Relaxed structures from a DFT study of interstitial C near the interface of SiO2 on the polar faces of 4H-SiC

They can include metastable forms and reference structures, such as a clean host or a free molecule. Learned potentials proposed many of the starting structures, and made any amorphous part.

A periodic cell (C92H8O63Si120, charge +1, net moment 1 μB), relaxed in r2SCAN:
283
Lattice="11.0972 0 0 -0.4268 11.089 0 -0.8096 0.6209 25.9901" pbc="T T T"
C 4.042 4.599 0.524
C 4.918 1.601 0.65
C 7.941 1.012 0.696
C 0.95 5.266 0.745
C 6.132 6.826 0.696
C 3.126 7.541 0.684
C 8.241 8.996 0.663
C 5.172 9.77 0.665
C 10.84 0.066 0.754
C 1.871 2.343 0.761
C 10.007 3.009 0.771
C 7.016 3.855 0.776
C 9.161 6.031 0.796
C 0.155 8.249 0.81
C 2.284 10.538 0.826
Si 3.609 2.864 1.244
Si 2.723 5.779 1.232
Si 6.985 10.289 1.195
Si 5.72 5.088 1.308
Si 7.835 7.289 1.341
Si 1.418 0.64 1.415
Si 6.584 2.145 1.35
Si 0.585 3.541 1.391
Si 8.724 4.279 1.381
Si -0.252 6.546 1.445
Si 4.84 8.013 1.356
Si 1.852 8.773 1.381
Si 9.953 9.464 1.377
Si 3.991 11.042 1.416
Si 9.612 1.325 1.479
C 6.982 10.278 3.135
C 6.574 2.121 3.231
C 3.598 2.865 3.168
C 5.708 5.082 3.199
C 2.726 5.802 3.155
C 7.852 7.292 3.221
C 4.85 8.043 3.218
C 1.877 8.772 3.25
C 1.439 0.642 3.278
C 9.576 1.355 3.314
C 0.597 3.577 3.265
C 8.718 4.326 3.253
C -0.248 6.541 3.292
C 9.969 9.49 3.252
C 4.011 11.007 3.263
Si 2.316 4.087 3.844
Si 4.427 6.304 3.841
Si 6.569 8.543 3.83
Si 6.151 0.403 3.864
Si 3.156 1.155 3.878
Si 0.178 1.868 3.932
Si 8.278 2.605 3.889
Si 5.29 3.356 3.851
Si 10.422 4.813 3.899
Si 7.421 5.565 3.855
Si 1.468 7.037 3.872
Si 9.556 7.775 3.893
Si 3.578 9.276 3.884
Si 0.586 9.999 3.895
Si 8.689 10.721 3.879
C 5.294 3.357 5.746
C 2.323 4.098 5.745
C 7.424 5.574 5.743
C 4.435 6.32 5.734
C 6.569 8.544 5.727
C 6.152 0.394 5.751
C 3.163 1.15 5.769
C 0.176 1.874 5.799
C 8.278 2.61 5.766
C 10.424 4.826 5.773
C 1.472 7.049 5.757
C 9.563 7.784 5.769
C 3.586 9.28 5.766
C 0.598 10.006 5.78
C 8.696 10.731 5.763
Si 1.458 0.647 6.416
Si 9.555 1.372 6.391
Si 6.568 2.116 6.385
Si 3.595 2.87 6.402
Si 0.618 3.606 6.395
Si 8.709 4.339 6.38
Si 5.713 5.088 6.37
Si 2.743 5.82 6.396
Si -0.238 6.556 6.383
Si 7.845 7.306 6.368
Si 4.867 8.045 6.381
Si 1.885 8.776 6.403
Si 9.985 9.51 6.403
Si 6.995 10.255 6.401
Si 4.019 11.005 6.401
C 5.711 5.097 8.249
C 7.845 7.318 8.241
C 1.462 0.656 8.299
C 9.559 1.375 8.26
C 6.566 2.112 8.263
C 3.598 2.871 8.294
C 0.628 3.614 8.267
C 8.714 4.343 8.252
C 2.743 5.827 8.288
C -0.23 6.568 8.254
C 4.871 8.05 8.27
C 1.89 8.783 8.287
C 9.992 9.522 8.284
C 6.998 10.265 8.288
C 4.02 11.007 8.291
Si 6.978 3.844 8.848
Si 9.145 6.101 8.838
Si 7.858 0.904 8.925
Si 1.894 2.389 8.938
Si 10.023 3.093 8.861
Si 4.019 4.596 8.93
Si 1.036 5.334 8.924
Si 6.149 6.818 8.9
Si 3.173 7.553 8.929
Si 0.18 8.289 8.913
Si 8.28 9.033 8.914
Si 5.294 9.771 8.931
Si 2.316 10.51 8.927
Si -0.681 11.253 8.918
Si 4.869 1.639 8.951
C 10.039 3.089 10.72
C 6.973 3.841 10.697
C 9.149 6.114 10.685
C 7.866 0.916 10.832
C 1.896 2.403 10.84
C 4.026 4.603 10.834
C 1.039 5.338 10.831
C 6.154 6.823 10.794
C 3.18 7.562 10.832
C 0.181 8.289 10.801
C 8.284 9.039 10.806
C 5.298 9.777 10.832
C 2.316 10.517 10.812
C -0.68 11.268 10.807
C 4.869 1.644 10.875
Si 8.72 4.349 11.117
Si 1.461 0.668 11.423
Si 5.76 5.087 11.404
Si -0.271 6.556 11.415
Si 7.869 7.294 11.406
Si 1.884 8.794 11.435
Si 10.002 9.537 11.412
Si 9.576 1.421 11.464
Si 6.595 2.158 11.464
Si 3.59 2.896 11.514
Si 0.593 3.618 11.472
Si 2.753 5.838 11.471
Si 4.89 8.055 11.477
Si 7.008 10.274 11.452
Si 4.012 10.992 11.49
C 8.731 4.339 12.84
C 1.471 0.675 13.278
C 5.806 5.08 13.282
C -0.295 6.535 13.317
C 7.891 7.272 13.303
C 1.869 8.796 13.311
C 10.009 9.559 13.28
C 7.012 10.281 13.338
C 9.579 1.456 13.438
C 6.612 2.177 13.395
C 0.559 3.629 13.425
C 2.775 5.859 13.375
C 4.911 8.057 13.418
C 4.014 10.98 13.409
C 3.576 2.921 13.475
Si 7.627 5.438 13.815
Si 8.348 2.88 13.898
Si 10.186 4.794 13.87
Si 4.547 6.301 13.937
Si 1.412 7.073 13.917
Si 9.586 7.817 13.869
Si 0.61 10.047 13.908
Si 8.722 10.784 13.935
Si 6.162 0.429 13.977
Si 3.16 1.147 13.972
Si 0.223 1.876 14.001
Si 5.341 3.413 13.977
Si 6.653 8.531 13.982
Si 3.549 9.22 14.045
Si 2.243 4.197 14.063
C 8.71 4.409 15.164
H 1.253 7.145 15.365
O 9.528 7.962 15.501
O 6.054 0.442 15.595
O 2.969 1.028 15.605
O 5.509 3.632 15.609
O 4.793 6.175 15.566
O 6.982 8.585 15.616
O 0.668 10.223 15.556
O 8.728 10.546 15.568
O 0.446 1.674 15.661
O 2.005 4.49 15.684
O 3.324 8.963 15.665
Si 8.482 9.038 16.139
Si 1.543 0.557 16.236
H 8.689 4.456 16.249
Si 5.198 4.927 16.532
H 10.451 1.82 17.022
Si 6.24 0.793 17.146
Si 2.419 5.157 17.112
O 2.462 6.774 17.11
Si 3.087 8.273 17.128
O 7.472 1.832 17.277
O 3.898 4.59 17.434
O 6.299 5.307 17.649
O 8.759 9.03 17.707
O 1.682 0.449 17.84
O 4.912 1.518 17.751
O 4.55 8.229 17.803
O 10.061 1.619 17.887
O 6.09 10.463 17.898
O 2.101 9.129 18.091
Si 8.65 2.231 18.313
O 1.526 4.623 18.354
O 8.762 3.852 18.465
Si 5.592 9.11 18.647
O 8.989 6.557 18.68
Si 8.4 8.048 18.93
O 6.789 8.097 19.039
Si 1.507 10.364 18.953
Si 4.599 2.269 19.155
O 3.041 2.66 19.328
Si 5.927 5.083 19.251
O 5.542 3.527 19.437
Si 8.747 5.143 19.444
O 8.234 1.539 19.715
Si 1.927 3.762 19.678
H 4.877 5.977 19.73
O 0.088 10.071 19.662
O 4.888 9.582 20.017
O 7.281 5.286 20.119
O 0.583 3.043 20.228
O 2.538 10.704 20.189
O 5.012 1.2 20.291
O 9.033 8.667 20.27
O 9.861 4.944 20.597
Si 4.096 10.809 20.676
Si 10.083 9.768 20.796
O 2.456 4.737 20.904
Si 8.723 1.278 21.216
Si -0.478 3.686 21.279
O 9.273 11.075 21.303
O 9.558 2.57 21.723
O 1.08 6.798 21.799
O 7.376 1.108 22.111
O -0.277 9.091 22.074
Si 1.665 5.33 22.192
O 4.577 10.752 22.243
O 0.417 4.312 22.504
Si 0.151 7.712 22.748
Si 6.151 0.561 23
O 9.967 6.825 23.218
O 2.516 5.597 23.554
O 5.317 1.665 23.822
O 1.075 8.134 24.045
O 8.903 4.418 24.087
O 3.947 3.652 24.212
O 6.418 10.768 24.16
O 2.692 1.456 24.327
O 9.795 1.943 24.307
O 5.104 5.891 24.341
O 3.85 7.982 24.26
O 6.581 8.274 24.256
H 4.654 10.136 24.433
O 8.84 10.223 24.354
O 0.081 11.126 24.354
Si 9.6 5.865 24.465
Si 3.649 5.148 24.627
Si 4.107 2.166 24.748
O 2.652 10.073 24.715
Si 5.308 7.428 24.825
Si 7.365 9.641 24.791
Si 2.413 8.375 24.863
Si 9.68 11.539 24.883
Si 8.839 3.072 25.024
Si 1.513 11.323 25.019
C 4.019 10.416 25.234
O 7.461 2.134 25.307
O -0.08 5.71 25.289
O 8.507 6.72 25.331
H 0.973 2.977 25.655
H 6.241 4.463 25.672
H -0.665 8.823 25.706

A periodic cell (C92H8O63Si120, charge +1, net moment 1 μB), relaxed in r2SCAN:
283
Lattice="11.0972 0 0 -0.4268 11.089 0 -0.8096 0.6209 25.9901" pbc="T T T"
C 4.051 4.641 0.494
C 3.145 7.654 0.617
C 0.938 5.339 0.714
C 6.132 6.882 0.693
C 8.224 9.088 0.682
C 2.315 10.636 0.684
C 10.829 0.153 0.754
C 7.939 1.081 0.762
C 1.859 2.426 0.754
C 9.983 3.091 0.788
C 7.012 3.914 0.817
C 9.155 6.117 0.798
C 0.152 8.336 0.778
C 5.286 9.826 0.795
C 4.931 1.762 0.901
Si 2.722 5.884 1.161
Si 3.536 2.996 1.318
Si 5.718 5.157 1.308
Si 7.825 7.368 1.341
Si 4.853 8.09 1.34
Si 1.868 8.858 1.311
Si 7.008 10.364 1.303
Si 1.436 0.703 1.362
Si 0.57 3.624 1.385
Si 8.726 4.368 1.403
Si -0.251 6.63 1.424
Si 9.948 9.542 1.363
Si 3.99 10.968 1.415
Si 9.625 1.404 1.504
Si 6.684 2.236 1.51
C 2.732 5.875 3.118
C 1.456 0.703 3.243
C 3.592 2.949 3.206
C 5.71 5.145 3.203
C 7.856 7.357 3.225
C 4.859 8.1 3.219
C 1.889 8.851 3.205
C 9.978 9.557 3.246
C 7.014 10.349 3.208
C 9.589 1.424 3.338
C 6.606 2.197 3.336
C 0.601 3.645 3.262
C 8.724 4.396 3.272
C -0.24 6.611 3.276
C 4.02 11.074 3.26
Si 4.429 6.37 3.835
Si 1.478 7.11 3.841
Si 6.575 8.6 3.848
Si 6.168 0.459 3.902
Si 3.157 1.218 3.876
Si 0.199 1.929 3.926
Si 8.315 2.678 3.942
Si 5.293 3.434 3.886
Si 2.311 4.171 3.851
Si 10.432 4.885 3.899
Si 7.424 5.633 3.865
Si 9.564 7.84 3.887
Si 3.585 9.324 3.878
Si 0.599 10.061 3.873
Si 8.714 10.785 3.91
C 2.326 4.159 5.748
C 4.44 6.37 5.733
C 1.482 7.106 5.737
C 6.577 8.592 5.741
C 6.157 0.443 5.775
C 3.172 1.201 5.767
C 0.193 1.926 5.796
C 8.298 2.664 5.802
C 5.299 3.412 5.768
C 10.433 4.881 5.773
C 7.43 5.625 5.751
C 9.572 7.837 5.767
C 3.594 9.332 5.761
C 0.609 10.059 5.766
C 8.713 10.784 5.785
Si 1.469 0.695 6.414
Si 9.575 1.421 6.408
Si 6.579 2.167 6.401
Si 3.597 2.923 6.406
Si 0.626 3.658 6.397
Si 8.721 4.395 6.394
Si 5.719 5.143 6.38
Si 2.748 5.876 6.395
Si -0.227 6.609 6.377
Si 7.855 7.355 6.374
Si 4.874 8.092 6.382
Si 1.892 8.826 6.395
Si 10 9.559 6.406
Si 7.007 10.301 6.413
Si 4.024 11.053 6.408
C -0.219 6.606 8.25
C 7.856 7.356 8.244
C 1.471 0.692 8.297
C 9.572 1.413 8.271
C 6.575 2.15 8.274
C 3.604 2.909 8.296
C 0.635 3.651 8.268
C 8.725 4.384 8.262
C 5.719 5.136 8.255
C 2.75 5.867 8.286
C 4.879 8.087 8.271
C 1.899 8.819 8.28
C 10.005 9.558 8.285
C 7.009 10.301 8.296
C 4.026 11.043 8.295
Si 9.157 6.138 8.842
Si 7.869 0.939 8.932
Si 1.901 2.423 8.938
Si 10.032 3.128 8.868
Si 6.987 3.882 8.855
Si 4.026 4.632 8.932
Si 1.045 5.369 8.924
Si 6.159 6.854 8.903
Si 3.181 7.588 8.928
Si 0.19 8.322 8.911
Si 8.292 9.067 8.916
Si 5.303 9.805 8.934
Si 2.323 10.544 8.925
Si -0.67 11.286 8.923
Si 4.875 1.674 8.953
C 10.047 3.111 10.724
C 6.981 3.864 10.701
C 9.159 6.135 10.687
C 7.876 0.937 10.836
C 1.902 2.425 10.839
C 4.033 4.625 10.835
C 1.048 5.359 10.829
C 6.164 6.844 10.794
C 3.189 7.582 10.829
C 0.188 8.31 10.796
C 8.293 9.059 10.805
C 5.307 9.797 10.832
C 2.322 10.538 10.807
C -0.672 11.289 10.81
C 4.876 1.666 10.874
Si 8.729 4.37 11.121
Si 1.469 0.689 11.421
Si 5.768 5.107 11.406
Si -0.261 6.576 11.413
Si 7.879 7.314 11.405
Si 1.891 8.812 11.426
Si 10.01 9.557 11.411
Si 9.584 1.44 11.47
Si 6.603 2.177 11.465
Si 3.597 2.915 11.512
Si 0.6 3.637 11.472
Si 2.76 5.858 11.472
Si 4.9 8.071 11.476
Si 7.019 10.291 11.453
Si 4.017 11.011 11.484
C 8.737 4.348 12.843
C 1.478 0.684 13.275
C 5.815 5.085 13.284
C -0.286 6.543 13.311
C 7.901 7.279 13.299
C 1.874 8.802 13.294
C 10.015 9.567 13.277
C 7.023 10.285 13.337
C 9.585 1.462 13.447
C 6.62 2.179 13.393
C 0.564 3.635 13.422
C 2.781 5.865 13.379
C 4.922 8.056 13.415
C 4.018 10.985 13.397
C 3.582 2.926 13.469
Si 7.635 5.447 13.818
Si 8.354 2.887 13.901
Si 10.194 4.802 13.87
Si 4.555 6.299 13.943
Si 1.419 7.082 13.913
Si 9.597 7.823 13.863
Si 0.618 10.05 13.894
Si 8.73 10.786 13.947
Si 6.167 0.427 13.964
Si 3.167 1.15 13.969
Si 0.231 1.881 14.004
Si 5.348 3.413 13.972
Si 6.664 8.534 13.98
Si 3.556 9.218 14.022
Si 2.248 4.196 14.058
C 8.717 4.418 15.167
H 1.254 7.16 15.359
O 9.546 7.954 15.493
O 0.674 10.211 15.54
O 6.043 0.399 15.576
O 2.974 1.02 15.601
O 5.516 3.603 15.603
O 4.793 6.137 15.572
O 6.997 8.57 15.613
O 3.318 8.92 15.626
O 8.738 10.528 15.579
O 0.455 1.664 15.662
O 2 4.45 15.68
Si 8.497 9.015 16.147
Si 1.549 0.538 16.228
H 8.697 4.462 16.252
Si 5.192 4.885 16.538
H 10.452 1.764 17.02
Si 6.24 0.714 17.131
Si 2.41 5.09 17.119
O 2.445 6.706 17.099
Si 3.119 8.186 17.07
O 7.471 1.754 17.261
O 3.893 4.529 17.433
O 4.91 1.429 17.739
O 6.287 5.221 17.673
O 4.618 8.08 17.652
O 8.773 8.955 17.715
O 6.104 10.369 17.849
O 1.25 11.473 17.828
O 10.059 1.537 17.877
O 2.185 9.076 18.042
Si 8.644 2.14 18.303
O 1.529 4.53 18.36
O 8.746 3.76 18.461
Si 5.599 8.986 18.542
O 8.982 6.454 18.678
Si 8.408 7.953 18.926
Si 1.503 10.259 18.898
O 6.797 8.012 19.014
Si 4.595 2.142 19.162
O 3.04 2.553 19.335
Si 5.912 4.963 19.27
Si 8.733 5.044 19.449
O 5.539 3.4 19.458
O 0.086 9.859 19.543
O 8.222 1.425 19.693
Si 1.916 3.651 19.679
H 4.855 5.845 19.757
O 4.756 9.406 19.836
O 7.269 5.182 20.129
O 0.565 2.933 20.22
O 2.469 10.604 20.177
O 4.996 1.016 20.251
O 9.04 8.542 20.283
O 9.838 4.821 20.604
Si 4.044 10.617 20.587
Si -0.959 9.628 20.746
O 2.443 4.607 20.919
Si 8.758 1.103 21.167
O 9.4 10.986 21.196
Si -0.505 3.557 21.279
O 9.525 2.432 21.71
O 1.037 6.672 21.754
O -0.196 9.014 22.039
O 7.457 0.705 22.054
O 4.591 10.409 22.112
Si 1.626 5.223 22.181
O 0.39 4.189 22.504
Si 0.179 7.626 22.739
Si 5.652 11.429 22.805
O 5.178 1.676 23.007
O 9.932 6.812 23.183
O 2.477 5.514 23.54
O 2.525 1.526 23.955
Si 4.027 2.122 23.994
O 4.078 3.703 24.055
O 8.765 4.504 24.107
O 1.1 7.919 24.051
O 9.709 2.084 24.328
O 5.068 5.985 24.329
O 3.883 8.155 24.257
O 6.577 8.364 24.266
O 2.365 10.118 24.311
O 8.609 10.465 24.317
O 6.05 10.827 24.264
O -0.068 11.245 24.326
Si 9.537 5.918 24.46
Si 3.663 5.163 24.581
Si 5.281 7.53 24.813
Si 2.402 8.56 24.752
Si 7.197 9.799 24.814
Si 1.463 11.347 24.789
Si 9.574 11.674 24.878
Si 8.741 3.172 25.053
O -0.149 5.698 25.283
O 8.49 6.812 25.336
O 7.364 2.212 25.353
H 0.998 3.087 25.646
C 4.482 1.894 25.718
H 6.221 4.45 25.717
H -0.688 8.902 25.673
H 4.445 10.454 25.692

A periodic cell (C92H8O63Si120, charge +2), relaxed in r2SCAN:
283
Lattice="11.0972 0 0 -0.4268 11.089 0 -0.8096 0.6209 25.9901" pbc="T T T"
C 4.052 4.654 0.483
C 4.931 1.642 0.599
C 3.158 7.641 0.601
C 5.441 9.866 0.614
C 7.968 1.054 0.746
C 1.879 2.396 0.728
C 7.027 3.902 0.749
C 0.946 5.316 0.702
C 6.16 6.883 0.667
C 8.3 9.024 0.732
C 2.309 10.557 0.704
C 10.837 0.131 0.751
C 10 3.071 0.783
C 9.168 6.088 0.797
C 0.181 8.299 0.781
Si 3.613 2.918 1.219
Si 2.732 5.852 1.163
Si 6.594 2.191 1.34
Si 5.729 5.131 1.282
Si 4.853 8.04 1.309
Si 1.883 8.824 1.337
Si 7.131 10.352 1.344
Si 3.994 11.075 1.313
Si 1.453 0.68 1.361
Si 0.597 3.594 1.373
Si 8.729 4.336 1.385
Si -0.236 6.596 1.429
Si 7.854 7.315 1.38
Si 10.015 9.515 1.391
Si 9.64 1.395 1.508
C 3.621 2.908 3.135
C 2.745 5.854 3.102
C 1.472 0.676 3.233
C 6.592 2.163 3.215
C 0.618 3.62 3.244
C 8.731 4.371 3.249
C 5.727 5.126 3.172
C 7.871 7.329 3.236
C 4.884 8.105 3.166
C 1.903 8.815 3.211
C 7.043 10.322 3.203
C 4.052 11.029 3.177
C 9.605 1.401 3.329
C -0.227 6.583 3.274
C 10.005 9.533 3.254
Si 3.186 1.189 3.833
Si 5.307 3.399 3.837
Si 2.337 4.134 3.816
Si 4.443 6.347 3.806
Si 1.49 7.08 3.848
Si 6.597 8.578 3.846
Si 6.174 0.447 3.856
Si 0.216 1.909 3.92
Si 8.299 2.648 3.891
Si 10.443 4.854 3.89
Si 7.436 5.601 3.861
Si 9.585 7.813 3.896
Si 3.6 9.317 3.852
Si 0.624 10.038 3.882
Si 8.744 10.768 3.916
C 6.168 0.426 5.736
C 3.191 1.177 5.731
C 5.313 3.392 5.727
C 2.345 4.134 5.718
C 7.441 5.604 5.738
C 4.454 6.359 5.703
C 1.492 7.083 5.733
C 6.587 8.575 5.727
C 3.609 9.314 5.736
C 0.205 1.906 5.784
C 8.297 2.641 5.761
C 10.443 4.858 5.76
C 9.584 7.817 5.765
C 0.624 10.038 5.764
C 8.727 10.764 5.778
Si 1.485 0.677 6.403
Si 9.582 1.407 6.393
Si 6.586 2.149 6.379
Si 3.615 2.901 6.381
Si 0.641 3.638 6.384
Si 8.728 4.37 6.378
Si 5.729 5.122 6.36
Si 2.762 5.854 6.378
Si -0.216 6.586 6.377
Si 7.865 7.335 6.37
Si 4.883 8.078 6.372
Si 1.908 8.806 6.39
Si 10.013 9.54 6.408
Si 7.015 10.288 6.4
Si 4.038 11.034 6.389
C 8.731 4.367 8.245
C 5.725 5.121 8.235
C -0.212 6.59 8.244
C 7.862 7.342 8.236
C 1.482 0.679 8.284
C 9.578 1.401 8.256
C 6.581 2.135 8.253
C 3.614 2.892 8.274
C 0.645 3.637 8.254
C 2.761 5.85 8.27
C 4.886 8.073 8.258
C 1.909 8.805 8.272
C 10.013 9.544 8.281
C 7.014 10.289 8.282
C 4.035 11.028 8.277
Si 6.992 3.867 8.842
Si 9.163 6.123 8.835
Si 7.875 0.927 8.922
Si 4.883 1.66 8.942
Si 1.911 2.409 8.928
Si 10.04 3.116 8.858
Si 4.033 4.616 8.92
Si 1.054 5.355 8.916
Si 6.163 6.839 8.894
Si 3.189 7.573 8.921
Si 0.199 8.309 8.909
Si 8.297 9.055 8.912
Si 5.309 9.792 8.927
Si 2.332 10.531 8.92
Si -0.662 11.276 8.915
C 10.051 3.103 10.715
C 6.983 3.855 10.69
C 9.161 6.126 10.679
C 7.878 0.929 10.828
C 1.907 2.416 10.83
C 4.037 4.615 10.823
C 1.052 5.35 10.821
C 6.165 6.836 10.787
C 3.192 7.574 10.822
C 0.194 8.302 10.794
C 8.295 9.053 10.801
C 5.309 9.79 10.827
C 2.327 10.53 10.804
C -0.667 11.282 10.802
C 4.88 1.656 10.866
Si 8.731 4.361 11.115
Si 1.472 0.682 11.42
Si 5.77 5.098 11.401
Si -0.257 6.568 11.409
Si 7.881 7.306 11.401
Si 1.897 8.805 11.43
Si 10.013 9.55 11.408
Si 9.586 1.433 11.464
Si 6.605 2.169 11.46
Si 3.601 2.906 11.506
Si 0.603 3.628 11.466
Si 2.764 5.849 11.464
Si 4.901 8.065 11.474
Si 7.019 10.286 11.453
Si 4.021 11.003 11.488
C 8.736 4.343 12.838
C 1.475 0.682 13.277
C 5.813 5.083 13.281
C -0.286 6.538 13.309
C 7.899 7.276 13.295
C 1.878 8.799 13.304
C 10.015 9.564 13.277
C 7.018 10.284 13.342
C 9.582 1.456 13.44
C 6.618 2.178 13.393
C 0.564 3.63 13.418
C 2.782 5.862 13.369
C 4.918 8.056 13.416
C 4.017 10.983 13.409
C 3.582 2.924 13.465
Si 7.635 5.442 13.814
Si 8.354 2.883 13.896
Si 10.194 4.797 13.866
Si 4.552 6.299 13.939
Si 1.42 7.075 13.91
Si 9.595 7.819 13.862
Si 0.618 10.049 13.898
Si 8.728 10.782 13.946
Si 6.164 0.431 13.979
Si 3.162 1.152 13.973
Si 0.221 1.878 14.007
Si 5.346 3.413 13.973
Si 6.66 8.53 13.978
Si 3.556 9.216 14.045
Si 2.247 4.196 14.051
C 8.717 4.411 15.163
H 1.261 7.148 15.358
O 9.538 7.952 15.494
O 0.677 10.216 15.546
O 6.033 0.437 15.599
O 2.957 1.04 15.608
O 5.505 3.614 15.609
O 4.785 6.156 15.573
O 6.985 8.567 15.613
O 8.731 10.525 15.581
O 0.417 1.661 15.672
O 1.999 4.47 15.671
O 3.337 8.93 15.665
Si 8.485 9.012 16.145
Si 1.53 0.553 16.227
H 8.699 4.452 16.249
Si 5.181 4.902 16.535
Si 2.399 5.115 17.11
O 2.439 6.731 17.117
Si 3.074 8.228 17.118
Si 6.204 0.722 17.163
H 10.377 1.69 17.158
O 7.414 1.776 17.344
O 3.88 4.55 17.434
O 6.272 5.263 17.672
O 8.751 8.952 17.717
O 4.871 1.388 17.826
O 4.522 8.169 17.829
O 1.215 11.51 17.834
O 6.088 10.38 17.874
O 9.976 1.476 18.013
O 2.077 9.094 18.062
O 1.498 4.551 18.337
Si 8.572 2.133 18.407
O 8.712 3.748 18.547
Si 5.586 9.045 18.646
O 8.952 6.461 18.705
Si 8.392 7.966 18.938
Si 1.469 10.316 18.92
O 6.78 8.043 19.066
Si 4.558 2.201 19.194
O 2.995 2.576 19.332
Si 5.875 5.027 19.263
O 5.498 3.463 19.445
Si 8.689 5.064 19.493
Si 1.876 3.684 19.66
H 4.817 5.911 19.741
O 0.069 10.007 19.656
O 8.1 1.441 19.814
O 4.894 9.56 20.017
O 0.521 2.979 20.214
O 7.218 5.226 20.152
O 2.506 10.653 20.157
O 9.054 8.56 20.283
O 4.962 1.171 20.396
O 9.782 4.853 20.665
Si 4.042 10.744 20.657
Si 10.093 9.671 20.804
O 2.419 4.644 20.889
Si 8.695 1.145 21.269
Si -0.526 3.591 21.297
O 9.252 10.963 21.316
O 9.517 2.453 21.748
O 0.995 6.688 21.724
O -0.243 9.033 22.096
Si 1.617 5.25 22.158
O 7.393 0.852 22.287
O 4.489 10.644 22.261
O 0.391 4.212 22.512
Si 0.135 7.612 22.728
Si 5.976 0.554 22.937
O 9.885 6.805 23.171
O 2.493 5.568 23.494
O 5.227 1.686 23.755
O 8.726 4.511 24.122
O 1.067 7.809 24.059
O 4.02 3.73 24.18
O 6.582 8.386 24.231
O 2.176 10.038 24.234
O 2.643 1.506 24.305
O 9.757 2.118 24.32
O 5.041 6.023 24.273
O 3.893 8.239 24.27
O 8.512 10.546 24.297
O -0.099 11.264 24.306
Si 9.516 5.918 24.457
O 5.896 10.726 24.529
Si 3.63 5.212 24.582
H 3.884 10.615 24.55
Si 4.031 2.246 24.707
Si 2.343 8.507 24.734
Si 5.279 7.531 24.793
Si 9.991 0.622 24.885
Si 7.319 9.668 24.922
Si 1.409 11.303 24.85
Si 8.764 3.172 25.055
C 4.721 10.589 25.232
O 7.448 2.114 25.329
O -0.175 5.68 25.277
O 8.482 6.844 25.333
H 0.979 3.038 25.623
H 6.25 4.515 25.644
H -0.652 8.877 25.676
